Relaxed structures from a DFT study of these cases:
- tetrakis(dimethylamido)hafnium adsorbed on a full inhibitor layer of hexafluoroacetylacetone (enol) (bound by Hhfac → C5HO2F6* + ½ H2; 2.5 per nm²) on bare Ru(0001)
- the reaction Hf(NMe2)4 → C8H23HfN4* + H* (by C-H scission; Hf(NMe2)4 = tetrakis(dimethylamido)hafnium) at a full inhibitor layer of hexafluoroacetylacetone (enol) (bound by Hhfac → C5HO2F6* + ½ H2; 2.5 per nm²) on bare Ru(0001)
- the reaction Hf(NMe2)4 → Hf(NMe2)3* + NMe2* (Hf(NMe2)4 = tetrakis(dimethylamido)hafnium) at a full inhibitor layer of hexafluoroacetylacetone (enol) (bound by Hhfac → C5HO2F6* + ½ H2; 2.5 per nm²) on bare Ru(0001)
- the reaction [C5HF6O2]* + Hf(NMe2)4 → NMe2* + [C5HF6O2]Hf(NMe2)3* (Hf(NMe2)4 = tetrakis(dimethylamido)hafnium) at a full inhibitor layer of hexafluoroacetylacetone (enol) (bound by Hhfac → C5HO2F6* + ½ H2; 2.5 per nm²) on bare Ru(0001)
- tetrakis(dimethylamido)hafnium adsorbed on a full inhibitor layer of hexafluoroacetylacetone (enol) (bound by Hhfac → C5HO2F6* + ½ H2; 2.5 per nm²), less one molecule per cell, on bare Ru(0001)
- the reaction Hf(NMe2)4 → C8H23HfN4* + H* (by C-H scission; Hf(NMe2)4 = tetrakis(dimethylamido)hafnium) at a full inhibitor layer of hexafluoroacetylacetone (enol) (bound by Hhfac → C5HO2F6* + ½ H2; 2.5 per nm²), less one molecule per cell, on bare Ru(0001)

They can include metastable forms and reference structures, such as a clean host or a free molecule. Learned potentials proposed many of the starting structures, and made any amorphous part.

A slab (C28F24H28HfN4O8Ru100), relaxed in r2SCAN+rVV10 with the first 50 atoms held:
193
Lattice="13.485 0 0 -6.7425 11.6784 0 0 0 30" pbc="T T F"
Ru 0 1.557 6
Ru 2.697 1.557 6
Ru 5.394 1.557 6
Ru 8.091 1.557 6
Ru 10.788 1.557 6
Ru -1.349 3.893 6
Ru 1.348 3.893 6
Ru 4.045 3.893 6
Ru 6.742 3.893 6
Ru 9.439 3.893 6
Ru -2.697 6.229 6
Ru 0 6.229 6
Ru 2.697 6.229 6
Ru 5.394 6.229 6
Ru 8.091 6.229 6
Ru -4.046 8.564 6
Ru -1.349 8.564 6
Ru 1.348 8.564 6
Ru 4.045 8.564 6
Ru 6.742 8.564 6
Ru -5.394 10.9 6
Ru -2.697 10.9 6
Ru 0 10.9 6
Ru 2.697 10.9 6
Ru 5.394 10.9 6
Ru 1.348 0.779 8.126
Ru 4.045 0.779 8.126
Ru 6.742 0.779 8.126
Ru 9.439 0.779 8.126
Ru 12.136 0.779 8.126
Ru 0 3.114 8.126
Ru 2.697 3.114 8.126
Ru 5.394 3.114 8.126
Ru 8.091 3.114 8.126
Ru 10.788 3.114 8.126
Ru -1.349 5.45 8.126
Ru 1.348 5.45 8.126
Ru 4.045 5.45 8.126
Ru 6.742 5.45 8.126
Ru 9.439 5.45 8.126
Ru -2.697 7.786 8.126
Ru 0 7.786 8.126
Ru 2.697 7.786 8.126
Ru 5.394 7.786 8.126
Ru 8.091 7.786 8.126
Ru -4.046 10.121 8.126
Ru -1.349 10.121 8.126
Ru 1.348 10.121 8.126
Ru 4.045 10.121 8.126
Ru 6.742 10.121 8.126
Ru -0.011 1.557 10.242
Ru 8.089 1.55 10.228
Ru 1.355 3.866 10.233
Ru 6.732 3.87 10.234
Ru -0.018 6.245 10.225
Ru 2.714 6.241 10.222
Ru 5.401 6.233 10.222
Ru 8.098 6.241 10.236
Ru -4.054 8.545 10.25
Ru 1.338 8.558 10.243
Ru -5.401 10.892 10.243
Ru -2.703 10.904 10.25
Ru 5.377 1.541 10.291
Ru 2.713 1.566 10.264
Ru 10.786 1.554 10.266
Ru -1.347 3.89 10.253
Ru 4.044 3.901 10.265
Ru 9.437 3.902 10.261
Ru -2.696 6.237 10.256
Ru -1.34 8.56 10.271
Ru 4.057 8.581 10.254
Ru 6.76 8.588 10.291
Ru -0.02 10.905 10.268
Ru 2.694 10.903 10.259
Ru 5.403 10.905 10.264
Ru 1.369 5.447 12.215
Ru 6.744 5.418 12.242
Ru 1.389 0.815 12.306
Ru 6.758 0.793 12.31
Ru 9.401 0.782 12.275
Ru 12.15 0.794 12.303
Ru 2.712 3.146 12.31
Ru 5.359 3.108 12.298
Ru 8.065 3.093 12.272
Ru 10.773 3.105 12.311
Ru 0.011 3.173 12.332
Ru -1.317 5.408 12.293
Ru 9.434 5.447 12.295
Ru 4.091 5.511 12.325
Ru -2.677 7.786 12.296
Ru 2.679 7.806 12.279
Ru 5.371 7.775 12.293
Ru -4.02 10.132 12.268
Ru -1.343 10.114 12.284
Ru 1.325 10.129 12.278
Ru 4.042 10.129 12.29
Ru 4.011 0.697 12.373
Ru 8.099 7.719 12.46
Ru 0.006 7.786 12.472
Ru 6.723 10.158 12.455
O 8.092 1.524 14.02
O -0.34 4.542 14.011
O 4.997 6.574 14.01
O -3.693 11.126 14.035
C 0.732 5.43 14.219
C 6.254 5.967 14.213
C 1.817 0.091 14.291
O 12.34 0.721 14.306
O 9.287 5.561 14.3
O 2.393 7.936 14.255
O 10.657 3.062 14.363
C 1.072 7.959 14.448
C 8.7 6.723 14.542
C 0.233 6.809 14.463
C 7.312 6.988 14.488
C -6.047 10.797 14.451
C 6.075 11.181 14.499
F 1.221 10.296 14.735
F 3.875 10.315 14.709
F 2.325 3.756 14.79
F -2.714 7.858 14.8
F 5.271 3.881 14.886
H -0.705 6.884 15.009
H 6.981 7.867 15.023
H 7.68 9.883 14.976
F 6.012 0.619 15.327
C 8.181 1.599 15.311
C 1.675 4.865 15.258
C 6.099 4.9 15.275
C 0.696 9.148 15.3
C 5.098 10.382 15.335
C -3.894 7.564 15.438
F -0.612 9.355 15.447
F 3.217 1.576 15.485
C 10.317 2.856 15.542
C 2.062 0.893 15.556
F 7.269 4.34 15.6
F 2.627 5.718 15.638
F 5.464 9.128 15.595
F -4.408 8.724 15.847
F 1.07 1.728 15.856
C 9.205 2.144 16.038
C 6.981 1.08 16.118
F -1.882 4.714 16.282
F 1.024 4.474 16.366
F 5.559 5.391 16.407
F -3.554 6.877 16.534
F 1.241 9.06 16.517
F 4.871 10.991 16.503
F 2.194 0.05 16.617
C 11.253 3.47 16.605
F -1.129 2.728 16.72
F 6.458 2.058 16.88
H 3.635 7.662 16.875
F 7.35 0.097 16.957
H 9.096 2.109 17.113
H 4.07 2.393 17.597
H 3.279 3.973 17.634
F 10.672 3.519 17.822
H 8.364 5.124 17.813
H 5.13 7.956 17.768
C 4.05 7.845 17.875
H 1.805 6.394 18.031
C 3.582 3.124 18.25
H 3.646 8.804 18.232
H 7.732 7.516 18.357
H 2.673 2.65 18.649
H 7.57 3.829 18.719
C 7.971 4.842 18.799
N 3.748 6.763 18.786
C 2.324 6.572 18.981
N 6.945 5.755 19.242
N 4.473 3.555 19.307
C 7.414 7.122 19.335
H 5.501 1.719 19.486
H 8.827 4.827 19.491
H 1.856 7.445 19.459
H 2.13 5.7 19.621
Hf 4.99 5.481 19.718
H 6.623 7.782 19.713
H 8.27 7.214 20.02
C 4.956 2.449 20.102
H 4.132 1.909 20.592
H 5.633 2.798 20.889
N 4.87 5.748 21.759
H 3.023 6.743 21.772
H 6.72 4.818 22.11
C 3.785 6.385 22.467
C 5.895 5.275 22.662
H 4.138 7.25 23.049
H 3.303 5.696 23.177
H 6.315 6.098 23.261
H 5.501 4.53 23.37

A slab (C28F24H28HfN4O8Ru100), relaxed in r2SCAN+rVV10 with the first 50 atoms held:
193
Lattice="13.485 0 0 -6.7425 11.6784 0 0 0 30" pbc="T T F"
Ru 0 1.557 6
Ru 2.697 1.557 6
Ru 5.394 1.557 6
Ru 8.091 1.557 6
Ru 10.788 1.557 6
Ru -1.349 3.893 6
Ru 1.348 3.893 6
Ru 4.045 3.893 6
Ru 6.742 3.893 6
Ru 9.439 3.893 6
Ru -2.697 6.229 6
Ru 0 6.229 6
Ru 2.697 6.229 6
Ru 5.394 6.229 6
Ru 8.091 6.229 6
Ru -4.046 8.564 6
Ru -1.349 8.564 6
Ru 1.348 8.564 6
Ru 4.045 8.564 6
Ru 6.742 8.564 6
Ru -5.394 10.9 6
Ru -2.697 10.9 6
Ru 0 10.9 6
Ru 2.697 10.9 6
Ru 5.394 10.9 6
Ru 1.348 0.779 8.126
Ru 4.045 0.779 8.126
Ru 6.742 0.779 8.126
Ru 9.439 0.779 8.126
Ru 12.136 0.779 8.126
Ru 0 3.114 8.126
Ru 2.697 3.114 8.126
Ru 5.394 3.114 8.126
Ru 8.091 3.114 8.126
Ru 10.788 3.114 8.126
Ru -1.349 5.45 8.126
Ru 1.348 5.45 8.126
Ru 4.045 5.45 8.126
Ru 6.742 5.45 8.126
Ru 9.439 5.45 8.126
Ru -2.697 7.786 8.126
Ru 0 7.786 8.126
Ru 2.697 7.786 8.126
Ru 5.394 7.786 8.126
Ru 8.091 7.786 8.126
Ru -4.046 10.121 8.126
Ru -1.349 10.121 8.126
Ru 1.348 10.121 8.126
Ru 4.045 10.121 8.126
Ru 6.742 10.121 8.126
Ru 8.08 1.543 10.247
Ru -0.011 1.558 10.242
Ru 10.785 1.553 10.244
Ru 1.355 3.866 10.232
Ru 6.73 3.867 10.238
Ru 9.439 3.903 10.241
Ru -0.017 6.246 10.225
Ru 2.713 6.242 10.224
Ru 5.401 6.235 10.222
Ru 8.101 6.241 10.231
Ru 1.339 8.562 10.248
Ru -5.4 10.89 10.244
Ru 5.38 1.544 10.289
Ru 2.712 1.566 10.263
Ru -1.345 3.893 10.26
Ru 4.045 3.901 10.268
Ru -2.694 6.242 10.254
Ru -4.055 8.548 10.254
Ru -1.34 8.561 10.274
Ru 4.06 8.579 10.257
Ru 6.76 8.583 10.295
Ru -2.703 10.905 10.252
Ru -0.012 10.908 10.272
Ru 2.69 10.901 10.263
Ru 5.401 10.906 10.261
Ru 1.371 5.448 12.218
Ru 6.748 5.415 12.235
Ru 1.374 0.817 12.301
Ru 6.741 0.794 12.341
Ru 9.432 0.795 12.274
Ru 12.146 0.793 12.3
Ru 2.709 3.145 12.307
Ru 5.359 3.111 12.301
Ru 8.1 3.105 12.264
Ru 10.761 3.094 12.279
Ru 0.001 3.172 12.336
Ru -1.324 5.406 12.295
Ru 9.446 5.44 12.287
Ru 4.088 5.508 12.323
Ru -2.68 7.79 12.299
Ru 2.681 7.807 12.283
Ru 5.376 7.766 12.299
Ru -4.019 10.136 12.28
Ru -1.344 10.107 12.285
Ru 1.329 10.14 12.287
Ru 4.043 10.126 12.293
Ru 3.992 0.702 12.367
Ru 8.097 7.708 12.461
Ru 0.009 7.793 12.468
Ru 6.721 10.149 12.452
O 9.47 2.29 14.007
O -0.346 4.574 13.998
O 5.01 6.541 14.018
O -3.718 11.18 14.045
C 0.728 5.452 14.217
C 6.261 5.92 14.213
C 1.772 0.108 14.291
O 12.286 0.653 14.3
O 9.302 5.495 14.298
O 2.4 7.927 14.263
O 6.717 1.048 14.401
C -6.057 10.775 14.443
C 0.229 6.826 14.46
C 7.331 6.925 14.501
C 1.081 7.962 14.456
C 6.052 11.119 14.483
C 8.715 6.649 14.559
F 3.866 10.254 14.72
F 2.301 3.78 14.823
F 5.237 3.84 14.829
F -2.727 7.852 14.793
F 1.233 10.292 14.77
H -0.708 6.906 15.004
H 7.01 7.806 15.039
H 7.7 9.871 14.975
C 6.093 4.827 15.248
C 9.416 2.144 15.291
F 11.522 3.224 15.33
C 1.633 4.875 15.281
C 0.697 9.145 15.308
C 5.1 10.299 15.323
F -0.616 9.347 15.428
C -3.878 7.495 15.453
F 5.47 9.037 15.537
C 1.943 0.923 15.561
C 7.156 1.139 15.567
F 3.081 1.628 15.551
F 7.247 4.222 15.552
F 2.562 5.724 15.718
F 0.917 1.742 15.806
F -4.424 8.625 15.906
C 8.412 1.563 16.026
C 10.553 2.769 16.105
F 5.14 0.065 16.224
F 0.927 4.469 16.355
F 5.569 5.293 16.395
F -3.482 6.786 16.514
F 1.21 9.055 16.542
F 4.902 10.869 16.515
F 2.032 0.087 16.634
C 6.127 0.827 16.669
F 10.08 3.801 16.834
H 3.569 7.595 16.763
F 11.07 1.884 16.971
H 8.56 1.545 17.098
F 5.601 1.981 17.13
H 5.107 7.673 17.622
F 6.7 0.204 17.718
C 4.025 7.73 17.751
H 8.066 5.089 17.859
H 1.583 6.616 18.01
H 3.209 2.171 18.133
H 3.775 8.746 18.093
H 2.398 3.737 18.246
H 7.52 7.406 18.46
H 7.25 3.76 18.688
N 3.579 6.732 18.695
C 2.914 2.97 18.825
C 7.679 4.755 18.83
C 2.152 6.786 18.933
N 6.68 5.669 19.338
H 1.845 7.763 19.336
C 7.175 7.027 19.435
H 2.198 2.533 19.539
N 4.063 3.53 19.499
H 8.538 4.667 19.51
H 5.196 1.743 19.623
H 1.846 6.02 19.654
Hf 4.722 5.425 19.759
H 6.389 7.709 19.785
H 8.017 7.111 20.137
C 4.806 2.545 20.262
H 5.664 3.008 20.767
H 4.183 2.08 21.041
H 2.589 4.76 21.777
N 4.405 5.815 21.765
H 6.167 6.896 22.125
C 3.216 5.356 22.445
C 5.265 6.57 22.645
H 2.612 6.195 22.823
H 4.758 7.463 23.042
H 3.466 4.725 23.312
H 5.579 5.969 23.512

A slab (C28F24H28HfN4O8Ru100), relaxed in r2SCAN+rVV10 with the first 50 atoms held:
193
Lattice="13.485 0 0 -6.7425 11.6784 0 0 0 30" pbc="T T F"
Ru 0 1.557 6
Ru 2.697 1.557 6
Ru 5.394 1.557 6
Ru 8.091 1.557 6
Ru 10.788 1.557 6
Ru -1.349 3.893 6
Ru 1.348 3.893 6
Ru 4.045 3.893 6
Ru 6.742 3.893 6
Ru 9.439 3.893 6
Ru -2.697 6.229 6
Ru 0 6.229 6
Ru 2.697 6.229 6
Ru 5.394 6.229 6
Ru 8.091 6.229 6
Ru -4.046 8.564 6
Ru -1.349 8.564 6
Ru 1.348 8.564 6
Ru 4.045 8.564 6
Ru 6.742 8.564 6
Ru -5.394 10.9 6
Ru -2.697 10.9 6
Ru 0 10.9 6
Ru 2.697 10.9 6
Ru 5.394 10.9 6
Ru 1.348 0.779 8.126
Ru 4.045 0.779 8.126
Ru 6.742 0.779 8.126
Ru 9.439 0.779 8.126
Ru 12.136 0.779 8.126
Ru 0 3.114 8.126
Ru 2.697 3.114 8.126
Ru 5.394 3.114 8.126
Ru 8.091 3.114 8.126
Ru 10.788 3.114 8.126
Ru -1.349 5.45 8.126
Ru 1.348 5.45 8.126
Ru 4.045 5.45 8.126
Ru 6.742 5.45 8.126
Ru 9.439 5.45 8.126
Ru -2.697 7.786 8.126
Ru 0 7.786 8.126
Ru 2.697 7.786 8.126
Ru 5.394 7.786 8.126
Ru 8.091 7.786 8.126
Ru -4.046 10.121 8.126
Ru -1.349 10.121 8.126
Ru 1.348 10.121 8.126
Ru 4.045 10.121 8.126
Ru 6.742 10.121 8.126
Ru 8.092 1.556 10.226
Ru 1.35 3.872 10.225
Ru 6.745 3.878 10.221
Ru -0.013 6.243 10.227
Ru 2.71 6.237 10.226
Ru 5.401 6.22 10.225
Ru 8.1 6.232 10.241
Ru 1.334 8.561 10.245
Ru 4.047 8.587 10.244
Ru 6.757 8.567 10.241
Ru -5.392 10.891 10.248
Ru 5.389 1.541 10.264
Ru 10.8 1.549 10.268
Ru -0.008 1.556 10.264
Ru 2.712 1.558 10.255
Ru -1.352 3.882 10.255
Ru 4.034 3.897 10.264
Ru 9.438 3.898 10.265
Ru -2.706 6.238 10.254
Ru -4.046 8.571 10.258
Ru -1.336 8.565 10.277
Ru -2.699 10.892 10.252
Ru -0.026 10.899 10.264
Ru 2.693 10.909 10.261
Ru 5.396 10.919 10.26
Ru 1.374 5.427 12.24
Ru 4.064 0.746 12.313
Ru 1.362 0.779 12.296
Ru 6.759 0.793 12.303
Ru 9.419 0.783 12.281
Ru 2.72 3.142 12.305
Ru 5.371 3.11 12.289
Ru 8.061 3.087 12.281
Ru 10.778 3.097 12.339
Ru -0.029 3.181 12.333
Ru -1.321 5.409 12.276
Ru 6.737 5.414 12.272
Ru 4.078 5.497 12.338
Ru 9.427 5.455 12.314
Ru -2.681 7.809 12.294
Ru 2.675 7.8 12.272
Ru 5.372 7.765 12.251
Ru -4.045 10.123 12.3
Ru -1.381 10.139 12.303
Ru 1.314 10.132 12.281
Ru 6.713 10.104 12.333
Ru 4.048 10.155 12.313
Ru 12.219 0.77 12.391
Ru 8.094 7.737 12.44
Ru 0.007 7.785 12.463
H 4.065 2.317 13.363
O 8.055 1.536 14.034
O -0.417 4.567 14.005
O 4.959 6.645 13.987
C 0.678 5.418 14.234
C 6.225 6.065 14.223
O 2.403 7.846 14.247
C 13.223 0.377 14.316
O 1.058 0.759 14.267
O 9.242 5.695 14.323
O 10.51 3.272 14.4
C 7.258 7.126 14.424
C 1.09 7.929 14.445
O 4.086 10.043 14.392
C 0.21 6.813 14.458
C 8.659 6.885 14.461
C 6.427 10.506 14.474
F 1.283 10.271 14.735
F -2.692 7.821 14.844
H 6.92 8.018 14.939
H -0.72 6.915 15.009
C 5.185 9.993 14.98
H 3.181 0.725 15.1
F 1.904 3.562 15.079
H 7.273 10.206 15.085
F 5.166 4.155 15.205
F 6.028 0.499 15.348
C 8.081 1.706 15.322
C -3.978 7.816 15.293
F -4.386 9.1 15.284
C 0.769 9.126 15.308
C 1.518 4.838 15.351
C 6.071 5.142 15.41
C 10.023 3.248 15.54
F -0.537 9.345 15.511
C 12.659 1.062 15.551
F -0.612 2.375 15.553
F 2.621 5.537 15.617
F 11.343 0.847 15.724
H 3.749 2.356 15.826
F 7.217 4.557 15.77
C 3.405 1.338 15.973
C 8.968 2.451 16.041
C 6.953 1.064 16.13
F -2.024 5.076 16.141
F 4.383 8.257 16.402
C 5.073 9.39 16.402
F 0.815 4.762 16.513
F 5.633 5.827 16.494
F 1.352 9.029 16.508
C 10.639 4.162 16.624
F -3.921 7.443 16.579
F -0.22 0.58 16.685
F 6.312 1.98 16.901
F 6.286 9.142 16.943
H -3.19 10.5 16.86
H -4.892 11.033 16.902
F 7.411 0.126 16.977
H 8.777 2.528 17.104
N 3.273 0.888 17.159
F 4.442 10.252 17.217
F 9.668 4.788 17.319
C -3.903 11.172 17.337
F 11.321 3.416 17.529
H 3.849 5.609 18.062
H 1.159 2.922 18.179
H -3.959 10.936 18.403
H 6.125 4.61 18.462
H 2.432 4.754 18.666
H -0.098 1.907 18.86
C 3.48 4.973 18.871
H -1.337 10.847 18.883
N 4.259 3.747 18.971
Hf 3.606 1.852 19.098
C 0.755 2.54 19.125
C 5.661 4.031 19.265
H 6.231 3.104 19.379
H 0.385 3.4 19.698
H 3.533 5.548 19.806
N 1.759 1.783 19.863
C -1.112 11.215 19.887
H -0.033 11.417 19.925
N 4.859 0.725 20.185
H 5.759 4.607 20.196
H -1.327 10.407 20.598
H 0.417 0.448 20.785
C 1.219 1.15 21.046
C 5.158 1.291 21.488
H 1.998 0.597 21.572
H 6.221 1.55 21.588
H 0.794 1.891 21.738
H 4.583 2.213 21.653
H 4.899 0.6 22.301

A slab (C28F24H28HfN4O8Ru100), relaxed in r2SCAN+rVV10 with the first 50 atoms held:
193
Lattice="13.485 0 0 -6.7425 11.6784 0 0 0 30" pbc="T T F"
Ru 0 1.557 6
Ru 2.697 1.557 6
Ru 5.394 1.557 6
Ru 8.091 1.557 6
Ru 10.788 1.557 6
Ru -1.349 3.893 6
Ru 1.348 3.893 6
Ru 4.045 3.893 6
Ru 6.742 3.893 6
Ru 9.439 3.893 6
Ru -2.697 6.229 6
Ru 0 6.229 6
Ru 2.697 6.229 6
Ru 5.394 6.229 6
Ru 8.091 6.229 6
Ru -4.046 8.564 6
Ru -1.349 8.564 6
Ru 1.348 8.564 6
Ru 4.045 8.564 6
Ru 6.742 8.564 6
Ru -5.394 10.9 6
Ru -2.697 10.9 6
Ru 0 10.9 6
Ru 2.697 10.9 6
Ru 5.394 10.9 6
Ru 1.348 0.779 8.126
Ru 4.045 0.779 8.126
Ru 6.742 0.779 8.126
Ru 9.439 0.779 8.126
Ru 12.136 0.779 8.126
Ru 0 3.114 8.126
Ru 2.697 3.114 8.126
Ru 5.394 3.114 8.126
Ru 8.091 3.114 8.126
Ru 10.788 3.114 8.126
Ru -1.349 5.45 8.126
Ru 1.348 5.45 8.126
Ru 4.045 5.45 8.126
Ru 6.742 5.45 8.126
Ru 9.439 5.45 8.126
Ru -2.697 7.786 8.126
Ru 0 7.786 8.126
Ru 2.697 7.786 8.126
Ru 5.394 7.786 8.126
Ru 8.091 7.786 8.126
Ru -4.046 10.121 8.126
Ru -1.349 10.121 8.126
Ru 1.348 10.121 8.126
Ru 4.045 10.121 8.126
Ru 6.742 10.121 8.126
Ru 8.092 1.555 10.226
Ru 1.35 3.872 10.225
Ru 6.743 3.879 10.224
Ru -0.013 6.244 10.227
Ru 2.71 6.236 10.224
Ru 5.402 6.221 10.226
Ru 8.099 6.233 10.243
Ru 1.333 8.562 10.243
Ru 4.049 8.587 10.243
Ru 6.756 8.567 10.243
Ru -5.392 10.891 10.248
Ru 5.389 1.541 10.265
Ru 10.8 1.55 10.267
Ru -0.008 1.556 10.262
Ru 2.713 1.558 10.255
Ru -1.352 3.883 10.255
Ru 4.034 3.896 10.265
Ru 9.436 3.9 10.266
Ru -2.707 6.238 10.255
Ru -4.047 8.571 10.258
Ru -1.336 8.564 10.277
Ru -2.699 10.891 10.252
Ru -0.026 10.898 10.261
Ru 2.694 10.909 10.259
Ru 5.397 10.918 10.259
Ru 1.374 5.427 12.237
Ru 4.061 0.747 12.316
Ru 1.36 0.779 12.293
Ru 6.759 0.793 12.301
Ru 9.421 0.783 12.279
Ru 2.72 3.138 12.309
Ru 5.369 3.107 12.292
Ru 8.062 3.088 12.281
Ru 10.779 3.101 12.336
Ru -0.029 3.181 12.332
Ru -1.322 5.412 12.276
Ru 6.738 5.414 12.275
Ru 4.077 5.497 12.336
Ru 9.426 5.459 12.318
Ru -2.683 7.81 12.296
Ru 2.678 7.799 12.265
Ru 5.371 7.764 12.254
Ru -4.045 10.122 12.3
Ru -1.381 10.138 12.303
Ru 1.314 10.133 12.279
Ru 6.714 10.107 12.336
Ru 4.048 10.155 12.313
Ru 12.213 0.772 12.387
Ru 8.094 7.741 12.446
Ru 0.01 7.785 12.466
H 4.054 2.299 13.382
O 8.06 1.548 14.023
O -0.417 4.567 14.003
O 4.949 6.631 13.987
C 0.681 5.412 14.23
C 6.215 6.055 14.231
O 2.433 7.819 14.239
C 13.204 0.394 14.314
O 1.035 0.786 14.256
O 9.244 5.713 14.328
O 10.5 3.283 14.395
C 7.242 7.12 14.428
C 1.122 7.915 14.441
O 4.087 10.041 14.394
C 0.225 6.812 14.456
C 8.646 6.896 14.47
C 6.424 10.525 14.477
F 1.315 10.261 14.722
F -2.724 7.871 14.898
H 6.896 8.015 14.934
H -0.702 6.925 15.011
C 5.186 10.002 14.982
H 3.276 0.215 15.089
F 1.955 3.573 15.056
H 7.269 10.241 15.095
F 5.212 4.091 15.162
F 6.038 0.495 15.309
C 8.077 1.718 15.311
C 1.521 4.833 15.345
C -4.017 7.828 15.326
F -4.458 9.103 15.342
C 0.824 9.113 15.304
C 6.061 5.119 15.41
F -0.631 2.395 15.544
C 10.011 3.265 15.534
F -0.479 9.321 15.531
C 12.651 1.08 15.553
F 2.598 5.561 15.638
F 11.34 0.854 15.749
F 7.223 4.586 15.8
C 3.084 0.714 16.041
H 2.583 1.675 16.013
C 8.955 2.468 16.034
C 6.945 1.067 16.105
F -2.041 5.098 16.13
H -2.475 10.243 16.107
F 4.402 8.258 16.403
C 5.084 9.395 16.403
F 0.804 4.714 16.493
F 5.554 5.763 16.488
F 1.429 9.022 16.493
C 10.623 4.184 16.615
F -3.968 7.43 16.607
F -0.202 0.613 16.678
F 6.291 1.964 16.875
F 6.299 9.154 16.941
F 7.409 0.123 16.952
H 8.76 2.545 17.096
C -2.611 10.584 17.129
N 3.449 0.2 17.151
H 3.774 4.042 17.248
F 4.452 10.253 17.224
F 9.651 4.807 17.308
F 11.306 3.441 17.522
H -1.636 10.68 17.608
H -3.197 9.854 17.689
H 2.331 3.2 17.824
C 3.225 3.758 18.15
H 5.857 3.945 18.642
H 2.853 4.671 18.632
H -0.564 2.066 18.866
H 6.687 11.33 18.904
N 4.043 2.953 19.048
Hf 3.198 1.158 19.148
H 5.871 0.692 19.348
N 1.24 1.208 19.525
H 0.622 3.211 19.51
C 5.233 3.643 19.492
H -5.227 10.787 19.491
C 0.203 2.212 19.634
C -6.023 11.531 19.65
H -0.705 10.7 19.897
H 4.975 4.552 20.049
H 5.824 3.001 20.148
C 5.628 0.004 20.17
N -2.552 11.62 20.395
H -0.288 2.167 20.615
H -6.441 11.344 20.648
H 6.166 0.36 21.058
H -2.586 9.676 21.216
C -2.905 10.7 21.453
H -3.984 10.694 21.61
H -2.427 10.982 22.4
